Relaxed surfaces of La7Nb16N32 (Pm)

Miller indices refer to the conventional cell with roughly a = 7.0 Å, b = 10.5 Å, c = 9.5 Å, beta = 99.6°. A slab's termination, or an adsorbate's site, needn't be the most stable one. Unless it was free, the lattice is the bulk crystal's, which may come from another functional.

A (10-1) slab (14 La, 64 N and 32 Nb atoms), relaxed in r2SCAN with the first 55 atoms held:
110
Lattice="10.5636 0 0 0 10.8993 0 0 0 27.3961" pbc="T T F"
N 5.282 4.618 6.338
N 5.282 9.714 6.362
N 1.807 5.439 6.975
N 8.757 5.439 6.975
Nb 3.395 4.476 7.147
Nb 7.168 4.476 7.147
Nb 3.379 9.875 7.112
Nb 7.184 9.875 7.112
N 1.688 10.88 7.064
N 8.875 10.88 7.064
La 5.282 7.175 7.339
La 5.282 1.768 7.45
N 2.822 2.734 7.917
N 7.741 2.734 7.917
La 0 4.109 7.88
N 2.795 8.213 7.899
N 7.769 8.213 7.899
La 0 9.242 8.234
Nb 1.887 1.022 8.688
Nb 8.677 1.022 8.688
N 3.834 5.454 8.726
N 6.729 5.454 8.726
N 3.841 10.889 8.663
N 6.722 10.889 8.663
N 0 6.876 8.839
N 0 1.713 8.91
Nb 1.979 6.481 8.962
Nb 8.585 6.481 8.962
N 5.282 2.939 9.524
N 5.282 8.423 9.535
Nb 3.359 8.961 9.922
Nb 7.205 8.961 9.922
Nb 3.327 3.516 10.035
Nb 7.237 3.516 10.035
N 1.531 4.631 10.023
N 9.033 4.631 10.023
N 1.548 10.203 10.018
N 9.015 10.203 10.018
La 5.282 6.152 10.542
La 5.282 0.712 10.561
N 2.664 1.877 10.872
N 7.9 1.877 10.872
N 2.737 7.256 10.894
N 7.827 7.256 10.894
La 0 2.984 11.24
N 3.749 4.457 11.692
N 6.815 4.457 11.692
N 3.781 9.926 11.699
N 6.782 9.926 11.699
Nb 1.911 5.609 11.92
Nb 8.653 5.609 11.92
Nb 1.778 10.777 11.914
Nb 8.786 10.777 11.914
N 0 0.759 12.241
N 0 6.015 12.165
N 5.276 2.05 12.732
N 5.276 7.597 12.697
Nb 3.323 8.105 12.825
Nb 7.239 8.107 12.832
Nb 3.385 2.623 13.087
Nb 7.177 2.629 13.1
N 1.528 3.708 13.137
N 9.03 3.705 13.14
N 1.564 9.217 13.066
N 8.995 9.214 13.064
La 5.276 5.325 13.734
La 5.28 10.598 13.71
N 2.625 6.38 13.918
N 7.933 6.38 13.917
N 2.673 0.926 13.958
N 7.882 0.929 13.959
La 10.561 7.64 14.066
La 10.557 1.934 14.449
N 6.751 3.63 14.75
N 3.796 3.635 14.751
Nb 1.894 4.717 14.809
Nb 8.674 4.724 14.817
N 3.755 8.966 14.868
N 6.796 8.953 14.859
Nb 1.978 10.121 15.008
Nb 8.593 10.12 15.018
N 10.557 5.327 15.187
N 10.557 10.503 15.214
N 5.273 1.15 15.931
N 1.522 2.875 16.014
N 9.026 2.872 16.016
N 5.271 6.566 15.972
Nb 3.286 1.664 16.089
Nb 7.262 1.661 16.095
N 1.447 8.205 16.102
N 9.103 8.202 16.099
Nb 3.334 7.266 16.175
Nb 7.208 7.271 16.163
N 2.459 5.455 16.879
N 8.091 5.452 16.874
N 2.652 0.003 16.982
La 5.27 4.176 16.986
N 7.882 10.895 16.982
La 5.27 9.829 17.057
La 10.554 6.525 17.432
Nb 1.805 3.757 17.645
Nb 8.739 3.756 17.644
Nb 1.777 9.277 17.703
Nb 8.762 9.272 17.702
N 3.457 2.77 17.829
N 7.085 2.769 17.826
N 3.442 8.238 17.849
N 7.095 8.235 17.84
N 10.554 4.194 18.43
N 10.553 8.915 18.52

A (10-1) slab with S added as an adsorbate (14 La, 64 N, 32 Nb and 1 S atoms), relaxed in r2SCAN with the first 55 atoms held:
111
Lattice="10.5636 0 0 0 10.8993 0 0 0 27.3961" pbc="T T F"
N 0 8.914 6.422
N 0 4.193 6.465
N 3.495 2.766 7.099
N 7.069 2.766 7.099
N 3.462 8.224 7.096
N 7.102 8.224 7.096
Nb 1.834 3.752 7.233
Nb 8.73 3.752 7.233
Nb 1.804 9.271 7.229
Nb 8.759 9.271 7.229
La 0 6.521 7.474
La 5.282 9.806 7.947
N 2.695 10.891 7.947
N 7.869 10.891 7.947
La 5.282 4.191 7.996
N 2.507 5.448 8.009
N 8.056 5.448 8.009
Nb 3.317 1.68 8.845
Nb 7.246 1.68 8.845
Nb 3.334 7.223 8.756
Nb 7.23 7.223 8.756
N 1.472 8.203 8.83
N 9.092 8.203 8.83
N 1.525 2.875 8.853
N 9.038 2.875 8.853
N 5.282 1.141 9.027
N 5.282 6.592 8.998
N 0 5.318 9.683
N 0 10.499 9.667
Nb 1.98 10.135 9.918
Nb 8.583 10.135 9.918
Nb 1.898 4.69 10.075
Nb 8.666 4.69 10.075
N 3.78 3.551 10.185
N 6.784 3.551 10.185
N 3.742 8.998 10.158
N 6.821 8.998 10.158
La 0 1.919 10.375
La 0 7.629 10.835
N 2.614 6.351 10.946
N 7.95 6.351 10.946
N 2.656 0.938 10.958
N 7.908 0.938 10.958
La 5.282 5.27 11.288
La 5.282 10.637 11.307
N 1.514 3.708 11.714
N 9.05 3.708 11.714
N 1.567 9.232 11.791
N 8.996 9.232 11.791
Nb 3.342 2.603 11.908
Nb 7.222 2.603 11.908
Nb 3.326 8.131 12.07
Nb 7.238 8.131 12.07
N 5.282 2.083 12.217
N 5.282 7.567 12.241
N 10.561 0.729 12.728
N 0.009 6.006 12.805
Nb 1.89 5.611 13.029
Nb 1.759 10.797 13.027
Nb 8.652 5.601 13.114
Nb 8.752 10.761 13.054
N 3.754 4.458 13.181
N 6.835 4.465 13.188
N 3.78 9.923 13.208
N 6.794 9.928 13.217
La 0.006 2.966 13.701
N 2.654 1.836 14.017
N 7.91 1.812 14.041
N 2.708 7.236 14.043
N 7.834 7.234 14.089
La 5.287 6.151 14.343
La 5.296 0.679 14.373
Nb 3.338 3.483 14.838
Nb 7.21 3.467 14.876
N 1.535 4.587 14.881
N 9.041 4.597 14.869
Nb 3.325 8.951 14.946
N 1.545 10.15 14.884
N 9.011 10.14 14.89
Nb 7.184 8.924 15.056
N 5.29 2.952 15.311
N 5.282 8.406 15.348
N 0.012 1.704 15.97
Nb 1.943 6.416 16.006
Nb 8.535 6.477 16.087
N 10.536 6.795 16.086
Nb 8.723 0.97 16.182
N 3.834 5.412 16.155
N 6.75 5.364 16.172
Nb 1.897 0.977 16.272
N 3.821 10.834 16.259
N 6.696 0.003 16.388
La 10.557 9.18 16.705
N 7.833 2.729 16.912
N 2.699 8.149 16.947
N 2.801 2.717 16.956
La 10.526 4.038 17.032
N 7.777 8.183 17.042
La 5.248 1.724 17.595
La 5.359 7.145 17.63
Nb 3.401 4.44 17.723
N 9.031 10.769 17.702
Nb 7.167 4.375 17.766
Nb 3.355 9.752 17.785
N 1.795 5.416 17.889
N 1.666 10.865 17.853
N 8.715 5.409 17.961
Nb 7.213 10.016 17.979
N 5.124 9.29 18.435
N 5.264 4.504 18.526
S 6.741 0.729 19.674

A (10-1) slab with S added as an adsorbate (14 La, 64 N, 32 Nb and 1 S atoms), relaxed in r2SCAN with the first 55 atoms held:
111
Lattice="10.5636 0 0 0 10.8993 0 0 0 27.3961" pbc="T T F"
N 0 8.914 6.422
N 0 4.193 6.465
N 3.495 2.766 7.099
N 7.069 2.766 7.099
N 3.462 8.224 7.096
N 7.102 8.224 7.096
Nb 1.834 3.752 7.233
Nb 8.73 3.752 7.233
Nb 1.804 9.271 7.229
Nb 8.759 9.271 7.229
La 0 6.521 7.474
La 5.282 9.806 7.947
N 2.695 10.891 7.947
N 7.869 10.891 7.947
La 5.282 4.191 7.996
N 2.507 5.448 8.009
N 8.056 5.448 8.009
Nb 3.317 1.68 8.845
Nb 7.246 1.68 8.845
Nb 3.334 7.223 8.756
Nb 7.23 7.223 8.756
N 1.472 8.203 8.83
N 9.092 8.203 8.83
N 1.525 2.875 8.853
N 9.038 2.875 8.853
N 5.282 1.141 9.027
N 5.282 6.592 8.998
N 0 5.318 9.683
N 0 10.499 9.667
Nb 1.98 10.135 9.918
Nb 8.583 10.135 9.918
Nb 1.898 4.69 10.075
Nb 8.666 4.69 10.075
N 3.78 3.551 10.185
N 6.784 3.551 10.185
N 3.742 8.998 10.158
N 6.821 8.998 10.158
La 0 1.919 10.375
La 0 7.629 10.835
N 2.614 6.351 10.946
N 7.95 6.351 10.946
N 2.656 0.938 10.958
N 7.908 0.938 10.958
La 5.282 5.27 11.288
La 5.282 10.637 11.307
N 1.514 3.708 11.714
N 9.05 3.708 11.714
N 1.567 9.232 11.791
N 8.996 9.232 11.791
Nb 3.342 2.603 11.908
Nb 7.222 2.603 11.908
Nb 3.326 8.131 12.07
Nb 7.238 8.131 12.07
N 5.282 2.083 12.217
N 5.282 7.567 12.241
N 0 0.748 12.73
N 0 5.991 12.807
Nb 1.902 5.59 13.042
Nb 8.661 5.59 13.042
Nb 1.768 10.769 13.048
Nb 8.795 10.769 13.048
N 3.758 4.444 13.198
N 6.806 4.444 13.198
N 3.761 9.913 13.199
N 6.802 9.913 13.199
La 0 2.966 13.709
N 2.707 7.232 14.018
N 7.857 7.232 14.018
N 2.633 1.838 14.073
N 7.931 1.838 14.073
La 5.282 0.669 14.313
La 5.282 6.164 14.337
Nb 3.348 3.494 14.885
Nb 7.216 3.494 14.885
N 1.539 4.617 14.888
N 9.025 4.617 14.888
N 1.525 10.147 14.884
N 9.038 10.147 14.884
Nb 3.341 8.946 15.001
Nb 7.223 8.946 15.001
N 5.282 8.443 15.325
N 5.282 2.922 15.376
Nb 1.987 6.475 15.931
Nb 8.577 6.475 15.931
N 0 1.699 16.001
N 0 6.837 16.12
Nb 1.904 1.053 16.223
Nb 8.66 1.053 16.223
N 3.828 5.431 16.193
N 6.736 5.431 16.193
N 3.813 10.849 16.204
N 6.751 10.849 16.204
La 0 9.238 16.689
N 2.814 2.72 16.971
N 7.75 2.72 16.971
La 0 4.071 17.033
N 2.786 8.195 17.021
N 7.778 8.195 17.021
La 5.282 1.622 17.456
La 5.282 7.241 17.534
Nb 3.402 4.476 17.804
Nb 7.162 4.476 17.804
Nb 3.353 9.875 17.794
Nb 7.21 9.875 17.794
N 1.689 10.884 17.85
N 8.874 10.884 17.85
N 1.818 5.344 17.983
N 8.746 5.344 17.983
N 5.282 9.832 18.514
N 5.282 5.223 18.755
S 5.282 3.702 19.591

A (10-1) slab (14 La, 64 N and 32 Nb atoms), relaxed in r2SCAN with the first 55 atoms held:
110
Lattice="10.5636 0 0 0 10.8993 0 0 0 27.3961" pbc="T T F"
N 0 8.914 6.422
N 0 4.193 6.465
N 3.495 2.766 7.099
N 7.069 2.766 7.099
N 3.462 8.224 7.096
N 7.102 8.224 7.096
Nb 1.834 3.752 7.233
Nb 8.73 3.752 7.233
Nb 1.804 9.271 7.229
Nb 8.759 9.271 7.229
La 0 6.521 7.474
La 5.282 9.806 7.947
N 2.695 10.891 7.947
N 7.869 10.891 7.947
La 5.282 4.191 7.996
N 2.507 5.448 8.009
N 8.056 5.448 8.009
Nb 3.317 1.68 8.845
Nb 7.246 1.68 8.845
Nb 3.334 7.223 8.756
Nb 7.23 7.223 8.756
N 1.472 8.203 8.83
N 9.092 8.203 8.83
N 1.525 2.875 8.853
N 9.038 2.875 8.853
N 5.282 1.141 9.027
N 5.282 6.592 8.998
N 0 5.318 9.683
N 0 10.499 9.667
Nb 1.98 10.135 9.918
Nb 8.583 10.135 9.918
Nb 1.898 4.69 10.075
Nb 8.666 4.69 10.075
N 3.78 3.551 10.185
N 6.784 3.551 10.185
N 3.742 8.998 10.158
N 6.821 8.998 10.158
La 0 1.919 10.375
La 0 7.629 10.835
N 2.614 6.351 10.946
N 7.95 6.351 10.946
N 2.656 0.938 10.958
N 7.908 0.938 10.958
La 5.282 5.27 11.288
La 5.282 10.637 11.307
N 1.514 3.708 11.714
N 9.05 3.708 11.714
N 1.567 9.232 11.791
N 8.996 9.232 11.791
Nb 3.342 2.603 11.908
Nb 7.222 2.603 11.908
Nb 3.326 8.131 12.07
Nb 7.238 8.131 12.07
N 5.282 2.083 12.217
N 5.282 7.567 12.241
N 0.001 0.742 12.737
N 0.001 6.001 12.813
Nb 1.899 5.605 13.041
Nb 8.659 5.6 13.045
Nb 1.772 10.774 13.041
Nb 8.79 10.771 13.049
N 3.758 4.442 13.191
N 6.808 4.441 13.189
N 3.764 9.911 13.207
N 6.801 9.91 13.206
La 0 2.97 13.719
N 2.711 7.238 14.026
N 7.851 7.235 14.024
N 2.631 1.837 14.06
N 7.936 1.83 14.064
La 5.283 0.669 14.317
La 5.282 6.169 14.314
Nb 3.342 3.493 14.857
Nb 7.216 3.492 14.864
N 1.543 4.611 14.891
N 9.019 4.612 14.888
N 1.539 10.17 14.906
N 9.027 10.156 14.903
Nb 3.349 8.941 14.999
Nb 7.212 8.939 15.002
N 5.283 2.903 15.364
N 5.28 8.41 15.366
N 10.561 1.704 16.021
Nb 1.981 6.475 15.971
Nb 8.572 6.478 15.969
N 0 6.852 16.095
Nb 1.891 1.019 16.234
Nb 8.666 1.03 16.226
N 3.843 5.431 16.161
N 6.719 5.431 16.159
N 3.838 10.87 16.236
N 6.726 10.868 16.23
La 10.556 9.229 16.702
N 2.839 2.707 16.984
N 7.729 2.706 16.991
N 2.803 8.191 17.024
N 7.763 8.189 17.026
La 10.559 4.117 17.058
La 5.28 1.716 17.452
La 5.283 7.162 17.55
Nb 3.412 4.457 17.742
Nb 7.147 4.456 17.744
Nb 3.381 9.865 17.8
Nb 7.185 9.867 17.798
N 1.823 5.418 17.94
N 8.733 5.419 17.943
N 1.696 10.87 17.859
N 8.866 10.866 17.855
N 5.28 9.749 18.548
N 5.279 4.619 18.565
